Relaxed structures from a DFT study of the ligand transfer F* + Hacac → acac* + HF, which hands acac to a top Al atom (originally bonded to 2 O and 2 F) on fluorinated α-Al2O3(0001), with 10.2 F per nm²

They can include metastable forms and reference structures, such as a clean host or a free molecule. Learned potentials proposed many of the starting structures, and made any amorphous part.

A slab (Al56C5F28H8O72), relaxed in r2SCAN+rVV10 with the first 42 atoms held:
169
Lattice="12.5758 0 0 -6.2879 10.891 0 0 0 27.5" pbc="T T F"
F 8.126 1.446 6.001
F 3.639 3.002 6.001
F -0.848 4.56 6
F 7.23 6.113 6.001
F 2.74 7.672 6
F -1.755 9.225 6
F 6.331 10.783 6
Al 0.031 0.167 7.603
Al 8.114 1.724 7.604
Al 3.624 3.28 7.603
Al -0.867 4.836 7.604
Al 7.217 6.391 7.604
Al 2.726 7.947 7.604
Al -1.766 9.503 7.603
F 8.436 0.029 8.319
F 3.944 1.584 8.319
F -0.547 3.14 8.318
F 7.538 4.697 8.318
F 3.046 6.253 8.318
F -1.445 7.808 8.318
F 6.639 9.364 8.318
O 11.106 0.622 8.385
O 1.325 1.072 8.357
O 6.614 2.178 8.385
O 9.409 2.628 8.357
O 2.123 3.734 8.385
O 4.918 4.184 8.357
O -2.368 5.29 8.385
O 0.427 5.74 8.357
O 5.716 6.846 8.385
O -4.065 7.295 8.357
O 1.225 8.402 8.385
O 4.02 8.852 8.357
O -3.267 9.957 8.384
O -0.472 10.407 8.357
Al 5.508 1.033 9.221
Al 1.017 2.589 9.221
Al 9.102 4.145 9.221
Al 4.61 5.701 9.221
Al 0.118 7.257 9.221
Al -4.372 8.813 9.221
Al 3.712 10.369 9.221
Al 2.665 0.472 9.544
Al 10.745 2.024 9.545
Al 6.254 3.58 9.544
Al 1.765 5.136 9.54
Al -2.727 6.692 9.543
Al 5.359 8.25 9.541
Al 0.865 9.807 9.542
O 4.288 0.108 10.467
O 6.815 0.522 10.487
O 9.608 0.899 10.473
O -0.203 1.663 10.472
O 2.321 2.084 10.488
O 5.118 2.455 10.464
O 7.881 3.223 10.468
O 10.406 3.634 10.487
O 0.627 4.01 10.466
O 3.386 4.785 10.457
O 5.918 5.2 10.481
O 8.712 5.567 10.47
O -1.101 6.33 10.467
O 1.422 6.748 10.487
O 4.221 7.129 10.467
O 6.986 7.891 10.47
O -3.068 8.306 10.489
O -0.27 8.676 10.464
O 2.494 9.445 10.469
O 5.018 9.862 10.49
O -4.76 10.235 10.469
Al 0.019 0.01 11.294
Al 8.091 1.568 11.307
Al 3.611 3.13 11.3
Al -0.884 4.671 11.289
Al 7.201 6.23 11.294
Al 2.707 7.79 11.29
Al -1.778 9.345 11.293
Al 5.371 1.03 11.832
Al 0.896 2.581 11.823
Al 8.954 4.136 11.827
Al 4.481 5.705 11.809
Al -0.013 7.25 11.815
Al -4.499 8.812 11.821
Al 3.574 10.368 11.819
O 11.15 0.509 12.637
O 3.861 1.697 12.64
O 6.667 2.063 12.618
O 2.171 3.624 12.634
O 4.687 4.071 12.614
O -2.326 5.175 12.632
O 0.202 5.592 12.648
O 2.972 6.367 12.647
O 5.764 6.748 12.626
O -1.528 7.912 12.639
O 1.279 8.291 12.619
O -3.219 9.849 12.638
O -0.695 10.255 12.642
O 8.354 0.131 12.668
O 1.108 0.927 12.662
O 9.183 2.483 12.653
O -0.623 3.246 12.653
O 7.448 4.803 12.664
O 8.292 7.15 12.653
O 3.802 8.714 12.661
O 6.564 9.477 12.656
Al 2.774 0.575 13.61
Al 10.802 2.126 13.564
Al 6.276 3.667 13.614
Al 1.838 5.231 13.564
Al -2.653 6.791 13.568
Al 5.432 8.351 13.571
Al 0.919 9.895 13.579
Al 12.476 0.014 13.883
Al 7.905 1.549 13.909
Al 3.512 3.112 13.904
Al -1.013 4.67 13.883
Al 7.074 6.231 13.881
Al 2.576 7.773 13.879
Al -1.913 9.337 13.889
O 2.373 1.98 14.74
F 5.078 2.715 14.674
O 10.46 3.528 14.737
O 5.972 5.124 14.746
O 1.472 6.635 14.721
O -3.015 8.185 14.734
F -0.322 8.728 14.744
O 6.848 0.382 14.764
F 9.522 1.016 14.811
O -0.436 1.517 14.769
O 7.661 3.077 14.765
F 0.541 4.119 14.824
O 3.157 4.639 14.76
F 8.631 5.673 14.841
O -1.326 6.179 14.76
F 4.139 7.237 14.829
O 6.768 7.753 14.758
O 2.272 9.277 14.771
O 5.077 9.76 14.754
F -4.84 10.349 14.827
O -2.196 10.838 14.784
Al 3.556 10.221 15.447
Al 0.868 2.43 15.489
Al 8.951 3.98 15.487
Al 4.457 5.538 15.489
Al -0.026 7.076 15.515
Al -4.51 8.656 15.503
Al 5.446 0.396 15.885
F -0.705 9.998 16.934
O 4.87 1.695 16.961
F 0.84 2.634 17.118
F 8.941 4.102 17.128
F 4.432 5.712 17.122
F 0.019 7.124 17.146
F -4.555 8.894 17.121
F 3.408 10.574 17.072
H 8.342 0.612 17.4
O 7.495 1.115 17.418
H 3.486 3.778 18.027
C 4.964 2.274 18.089
C 7.36 1.8 18.538
H 2.881 2.196 18.475
C 3.714 2.884 18.614
C 6.154 2.382 18.839
H 9.327 2.455 18.894
C 8.549 1.891 19.416
H 8.941 0.892 19.62
H 3.804 3.179 19.656
H 6.1 2.939 19.761
H 8.318 2.391 20.352

A slab (Al56C5F28H8O72), relaxed in r2SCAN+rVV10 with the first 42 atoms held:
169
Lattice="12.5758 0 0 -6.2879 10.891 0 0 0 27.5" pbc="T T F"
F 8.126 1.446 6.001
F 3.639 3.002 6.001
F -0.848 4.56 6
F 7.23 6.113 6.001
F 2.74 7.672 6
F -1.755 9.225 6
F 6.331 10.783 6
Al 0.031 0.167 7.603
Al 8.114 1.724 7.604
Al 3.624 3.28 7.603
Al -0.867 4.836 7.604
Al 7.217 6.391 7.604
Al 2.726 7.947 7.604
Al -1.766 9.503 7.603
F 8.436 0.029 8.319
F 3.944 1.584 8.319
F -0.547 3.14 8.318
F 7.538 4.697 8.318
F 3.046 6.253 8.318
F -1.445 7.808 8.318
F 6.639 9.364 8.318
O 11.106 0.622 8.385
O 1.325 1.072 8.357
O 6.614 2.178 8.385
O 9.409 2.628 8.357
O 2.123 3.734 8.385
O 4.918 4.184 8.357
O -2.368 5.29 8.385
O 0.427 5.74 8.357
O 5.716 6.846 8.385
O -4.065 7.295 8.357
O 1.225 8.402 8.385
O 4.02 8.852 8.357
O -3.267 9.957 8.384
O -0.472 10.407 8.357
Al 5.508 1.033 9.221
Al 1.017 2.589 9.221
Al 9.102 4.145 9.221
Al 4.61 5.701 9.221
Al 0.118 7.257 9.221
Al -4.372 8.813 9.221
Al 3.712 10.369 9.221
Al 2.665 0.472 9.543
Al 10.744 2.024 9.545
Al 6.255 3.58 9.545
Al 1.765 5.137 9.539
Al -2.728 6.692 9.543
Al 5.359 8.25 9.54
Al 0.866 9.807 9.542
O 4.289 0.108 10.467
O 6.814 0.524 10.491
O 9.607 0.9 10.475
O -0.201 1.664 10.47
O 2.322 2.084 10.488
O 5.121 2.455 10.467
O 7.881 3.221 10.473
O 10.405 3.633 10.487
O 0.628 4.011 10.466
O 3.387 4.783 10.458
O 5.918 5.198 10.482
O 8.711 5.566 10.47
O -1.101 6.33 10.466
O 1.422 6.749 10.487
O 4.221 7.127 10.465
O 6.985 7.89 10.469
O -3.068 8.305 10.487
O -0.27 8.678 10.464
O 2.493 9.447 10.467
O 5.018 9.862 10.488
O -4.76 10.235 10.468
Al 0.018 0.01 11.294
Al 8.092 1.567 11.314
Al 3.612 3.129 11.297
Al -0.885 4.671 11.288
Al 7.2 6.231 11.296
Al 2.709 7.792 11.289
Al -1.778 9.346 11.287
Al 5.378 1.031 11.834
Al 0.894 2.582 11.821
Al 8.953 4.136 11.829
Al 4.479 5.704 11.809
Al -0.013 7.25 11.815
Al -4.502 8.809 11.817
Al 3.575 10.37 11.822
O 11.154 0.514 12.632
O 3.864 1.695 12.64
O 6.669 2.063 12.636
O 2.171 3.622 12.634
O 4.687 4.068 12.617
O -2.325 5.174 12.627
O 0.204 5.592 12.646
O 2.97 6.368 12.644
O 5.763 6.745 12.628
O 8.288 7.149 12.649
O -1.531 7.91 12.636
O 1.276 8.293 12.618
O 3.799 8.713 12.649
O -3.22 9.849 12.631
O 8.354 0.137 12.669
O 1.11 0.928 12.66
O 9.182 2.485 12.662
O -0.622 3.246 12.651
O 7.446 4.798 12.671
O 6.565 9.476 12.653
O -0.694 10.258 12.652
Al 2.763 0.576 13.592
Al 10.806 2.124 13.571
Al 6.277 3.665 13.626
Al 1.838 5.235 13.561
Al -2.658 6.783 13.567
Al 5.425 8.355 13.57
Al 0.931 9.898 13.583
Al 12.467 0.01 13.886
Al 7.927 1.555 13.925
Al 3.511 3.114 13.897
Al -1.01 4.669 13.879
Al 7.069 6.228 13.884
Al 2.575 7.782 13.877
Al -1.918 9.325 13.874
O 2.385 1.974 14.743
F 5.07 2.711 14.685
O 10.468 3.528 14.729
O 1.473 6.638 14.72
O -3.018 8.182 14.729
F -0.329 8.733 14.746
O 5.069 9.759 14.734
O 6.859 0.392 14.781
F 9.527 1.01 14.821
O -0.424 1.52 14.768
O 7.666 3.079 14.801
F 0.544 4.119 14.825
O 3.155 4.638 14.755
O 5.963 5.124 14.757
F 8.636 5.678 14.82
O -1.324 6.18 14.754
F 4.141 7.246 14.807
O 6.765 7.749 14.762
O 2.276 9.286 14.765
F -4.842 10.346 14.824
O -2.215 10.823 14.783
Al 0.875 2.435 15.489
Al 8.976 3.991 15.503
Al 4.441 5.557 15.482
Al -0.025 7.075 15.515
Al -4.513 8.653 15.495
Al 3.561 10.208 15.5
Al 5.437 0.353 15.839
F -0.685 10.002 16.936
O 5.183 1.716 17.002
H 2.856 0.517 17.142
F 0.927 2.623 17.118
F 9.036 4.211 17.122
F 4.356 5.812 17.104
F 0.003 7.137 17.144
F -4.522 8.923 17.112
F 3.554 10.456 17.117
H 6.172 3.056 17.309
O 6.325 3.828 17.905
C 4.329 1.789 17.984
C 3.301 0.731 18.115
H -2.502 10.695 18.438
H 2.518 1.009 18.814
C 5.404 3.82 18.83
C 4.416 2.843 18.888
H 5.274 5.856 19.281
H 3.681 2.904 19.676
C 5.509 4.926 19.802
H 6.539 5.001 20.154
H 4.827 4.795 20.637

A slab (Al56C5F28H8O72), relaxed in r2SCAN+rVV10 with the first 42 atoms held:
169
Lattice="12.5758 0 0 -6.2879 10.891 0 0 0 27.5" pbc="T T F"
F 8.126 1.446 6.001
F 3.639 3.002 6.001
F -0.848 4.56 6
F 7.23 6.113 6.001
F 2.74 7.672 6
F -1.755 9.225 6
F 6.331 10.783 6
Al 0.031 0.167 7.603
Al 8.114 1.724 7.604
Al 3.624 3.28 7.603
Al -0.867 4.836 7.604
Al 7.217 6.391 7.604
Al 2.726 7.947 7.604
Al -1.766 9.503 7.603
F 8.436 0.029 8.319
F 3.944 1.584 8.319
F -0.547 3.14 8.318
F 7.538 4.697 8.318
F 3.046 6.253 8.318
F -1.445 7.808 8.318
F 6.639 9.364 8.318
O 11.106 0.622 8.385
O 1.325 1.072 8.357
O 6.614 2.178 8.385
O 9.409 2.628 8.357
O 2.123 3.734 8.385
O 4.918 4.184 8.357
O -2.368 5.29 8.385
O 0.427 5.74 8.357
O 5.716 6.846 8.385
O -4.065 7.295 8.357
O 1.225 8.402 8.385
O 4.02 8.852 8.357
O -3.267 9.957 8.384
O -0.472 10.407 8.357
Al 5.508 1.033 9.221
Al 1.017 2.589 9.221
Al 9.102 4.145 9.221
Al 4.61 5.701 9.221
Al 0.118 7.257 9.221
Al -4.372 8.813 9.221
Al 3.712 10.369 9.221
Al 2.665 0.472 9.544
Al 10.745 2.024 9.544
Al 6.254 3.58 9.546
Al 1.765 5.137 9.539
Al -2.728 6.692 9.542
Al 5.359 8.25 9.54
Al 0.866 9.807 9.541
O 4.288 0.108 10.469
O 6.814 0.522 10.488
O 9.609 0.899 10.472
O -0.202 1.664 10.472
O 2.321 2.084 10.489
O 5.118 2.454 10.467
O 7.881 3.221 10.471
O 10.406 3.634 10.487
O 0.627 4.01 10.466
O 3.386 4.783 10.458
O 5.918 5.198 10.482
O 8.711 5.566 10.47
O -1.103 6.331 10.466
O 1.422 6.748 10.486
O 4.222 7.127 10.465
O 6.986 7.891 10.47
O -3.068 8.307 10.489
O -0.27 8.677 10.465
O 2.495 9.446 10.467
O 5.019 9.862 10.489
O -4.76 10.236 10.47
Al 0.019 0.01 11.296
Al 8.092 1.564 11.307
Al 3.61 3.129 11.3
Al -0.886 4.672 11.287
Al 7.201 6.231 11.295
Al 2.709 7.79 11.288
Al -1.778 9.347 11.292
Al 5.372 1.031 11.835
Al 0.892 2.581 11.821
Al 8.95 4.135 11.828
Al 4.481 5.703 11.809
Al -0.014 7.252 11.814
Al -4.5 8.812 11.82
Al 3.579 10.367 11.819
O 11.154 0.513 12.636
O 3.858 1.695 12.644
O 6.668 2.059 12.627
O 2.168 3.622 12.636
O 4.684 4.069 12.617
O -2.329 5.176 12.629
O 0.2 5.593 12.644
O 2.971 6.366 12.643
O 5.763 6.745 12.628
O -1.53 7.913 12.639
O 1.279 8.29 12.617
O -3.219 9.852 12.64
O -0.693 10.256 12.65
O 8.359 0.133 12.66
O 1.107 0.93 12.666
O 9.183 2.484 12.657
O -0.626 3.245 12.656
O 7.445 4.799 12.669
O 8.29 7.15 12.651
O 3.803 8.71 12.651
O 6.565 9.477 12.654
Al 2.765 0.575 13.609
Al 10.798 2.123 13.571
Al 6.274 3.66 13.625
Al 1.837 5.235 13.556
Al -2.658 6.791 13.567
Al 5.429 8.352 13.572
Al 0.937 9.891 13.574
Al 12.469 0.009 13.886
Al 7.923 1.547 13.91
Al 3.509 3.114 13.904
Al -1.02 4.673 13.876
Al 7.068 6.228 13.884
Al 2.582 7.775 13.878
Al -1.914 9.336 13.885
F 5.066 2.71 14.675
O 10.462 3.531 14.741
O 1.472 6.636 14.716
O -3.016 8.188 14.733
O 5.071 9.758 14.74
O 6.876 0.372 14.763
F 9.529 1.011 14.813
O -0.434 1.515 14.778
O 2.372 1.981 14.751
O 7.665 3.071 14.777
F 0.54 4.129 14.809
O 3.15 4.64 14.76
O 5.968 5.12 14.757
F 8.633 5.678 14.828
O -1.328 6.182 14.757
F 4.142 7.233 14.817
O 6.768 7.75 14.759
F -0.326 8.729 14.751
O 2.281 9.277 14.764
F -4.838 10.35 14.825
O -2.197 10.839 14.794
Al 0.859 2.448 15.465
Al 8.953 3.989 15.492
Al 4.45 5.537 15.494
Al -0.024 7.075 15.511
Al -4.512 8.654 15.503
Al 3.559 10.209 15.491
Al 5.47 0.364 15.848
F -0.67 10 16.938
O 5.372 1.739 16.963
F 0.83 2.782 17.092
F 8.917 4.164 17.123
F 4.39 5.78 17.121
F 0.038 7.09 17.143
F -4.547 8.899 17.12
F 3.52 10.489 17.107
H 7.955 1.647 17.444
O 3.306 3.026 17.781
H 2.363 3.268 17.845
C 5.968 2.126 18.02
C 7.313 1.571 18.323
H 7.203 0.502 18.535
C 4.039 3.458 18.78
C 5.348 3.039 18.893
H 7.797 2.068 19.159
H 3.161 5.312 19.233
H 5.918 3.403 19.733
C 3.4 4.379 19.75
H 2.463 3.949 20.113
H 4.05 4.594 20.593

A slab (Al56C5F27H7O72), relaxed in r2SCAN+rVV10 with the first 42 atoms held:
167
Lattice="12.5758 0 0 -6.2879 10.891 0 0 0 27.5" pbc="T T F"
F 8.126 1.446 6.001
F 3.639 3.002 6.001
F -0.848 4.56 6
F 7.23 6.113 6.001
F 2.74 7.672 6
F -1.755 9.225 6
F 6.331 10.783 6
Al 0.031 0.167 7.603
Al 8.114 1.724 7.604
Al 3.624 3.28 7.603
Al -0.867 4.836 7.604
Al 7.217 6.391 7.604
Al 2.726 7.947 7.604
Al -1.766 9.503 7.603
F 8.436 0.029 8.319
F 3.944 1.584 8.319
F -0.547 3.14 8.318
F 7.538 4.697 8.318
F 3.046 6.253 8.318
F -1.445 7.808 8.318
F 6.639 9.364 8.318
O 11.106 0.622 8.385
O 1.325 1.072 8.357
O 6.614 2.178 8.385
O 9.409 2.628 8.357
O 2.123 3.734 8.385
O 4.918 4.184 8.357
O -2.368 5.29 8.385
O 0.427 5.74 8.357
O 5.716 6.846 8.385
O -4.065 7.295 8.357
O 1.225 8.402 8.385
O 4.02 8.852 8.357
O -3.267 9.957 8.384
O -0.472 10.407 8.357
Al 5.508 1.033 9.221
Al 1.017 2.589 9.221
Al 9.102 4.145 9.221
Al 4.61 5.701 9.221
Al 0.118 7.257 9.221
Al -4.372 8.813 9.221
Al 3.712 10.369 9.221
Al 2.664 0.471 9.543
Al 10.745 2.024 9.545
Al 6.255 3.581 9.543
Al 1.765 5.137 9.54
Al -2.728 6.692 9.543
Al 5.359 8.25 9.541
Al 0.866 9.807 9.542
O 4.29 0.106 10.467
O 6.815 0.521 10.488
O 9.607 0.899 10.474
O -0.203 1.664 10.471
O 2.32 2.084 10.486
O 5.12 2.454 10.462
O 7.883 3.223 10.468
O 10.407 3.635 10.487
O 0.627 4.011 10.467
O 3.386 4.784 10.457
O 5.918 5.199 10.481
O 8.713 5.567 10.469
O -1.101 6.332 10.468
O 1.422 6.75 10.489
O 4.221 7.128 10.466
O 6.985 7.89 10.469
O -3.067 8.305 10.488
O -0.27 8.678 10.466
O 2.493 9.446 10.471
O 5.017 9.862 10.49
O -4.761 10.235 10.469
Al 0.016 0.01 11.296
Al 8.092 1.568 11.308
Al 3.611 3.128 11.293
Al -0.885 4.673 11.291
Al 7.201 6.23 11.294
Al 2.709 7.791 11.292
Al -1.779 9.345 11.292
Al 5.377 1.031 11.828
Al 0.892 2.582 11.822
Al 8.958 4.136 11.826
Al 4.48 5.704 11.81
Al -0.011 7.252 11.817
Al -4.504 8.81 11.819
Al 3.574 10.369 11.824
O 11.152 0.513 12.637
O 3.859 1.691 12.629
O 6.677 2.063 12.615
O 2.172 3.624 12.63
O 4.688 4.065 12.613
O -2.323 5.175 12.627
O 0.205 5.592 12.65
O 2.97 6.368 12.646
O 5.763 6.746 12.628
O 8.289 7.152 12.649
O -1.525 7.914 12.646
O 1.272 8.295 12.63
O -3.219 9.848 12.634
O 8.354 0.135 12.672
O 1.104 0.926 12.657
O 9.188 2.484 12.657
O -0.623 3.246 12.656
O 7.449 4.803 12.659
O 3.798 8.712 12.656
O 6.562 9.475 12.656
O -0.695 10.26 12.657
Al 2.755 0.575 13.585
Al 10.806 2.124 13.578
Al 6.287 3.664 13.605
Al 1.842 5.23 13.563
Al -2.66 6.787 13.567
Al 5.425 8.351 13.578
Al 0.926 9.907 13.594
Al 12.464 0.009 13.89
Al 7.933 1.558 13.911
Al 3.512 3.111 13.891
Al -1.012 4.666 13.882
Al 7.069 6.228 13.883
Al 2.579 7.783 13.882
Al -1.915 9.336 13.883
F 5.092 2.656 14.636
O 2.382 1.975 14.727
O 10.46 3.531 14.742
O 5.967 5.11 14.742
O 1.479 6.635 14.724
O -3.014 8.187 14.731
O 5.064 9.758 14.742
O 6.844 0.417 14.775
F 9.526 1.01 14.823
O -0.423 1.52 14.774
O 7.669 3.082 14.77
F 0.546 4.119 14.824
O 3.165 4.631 14.757
F 8.638 5.683 14.809
O -1.327 6.179 14.754
F 4.141 7.234 14.818
O 6.767 7.748 14.766
F -0.341 8.755 14.793
O 2.267 9.289 14.772
F -4.845 10.345 14.824
O -2.217 10.835 14.784
Al 0.885 2.428 15.494
Al 8.955 3.993 15.502
Al 4.459 5.532 15.501
Al -0.025 7.075 15.49
Al -4.511 8.655 15.5
Al 3.556 10.21 15.504
Al 5.386 0.578 15.788
O 4.889 1.871 16.914
F 0.939 2.645 17.118
F 8.926 4.243 17.118
F 4.435 5.768 17.123
F -0.013 7.165 17.122
F -4.471 8.91 17.117
O -0.601 10.243 17.072
F 3.515 10.448 17.123
C 4.64 1.766 18.184
C -0.836 10.353 18.338
H 3.032 3.105 18.379
H 4.607 3.854 18.558
C 4.029 2.963 18.81
C 4.916 0.616 18.91
H -1.166 8.347 18.905
H 0.502 8.839 18.959
C -0.511 9.176 19.18
H 3.94 2.86 19.888
H 4.715 0.618 19.971
H -0.621 9.397 20.238
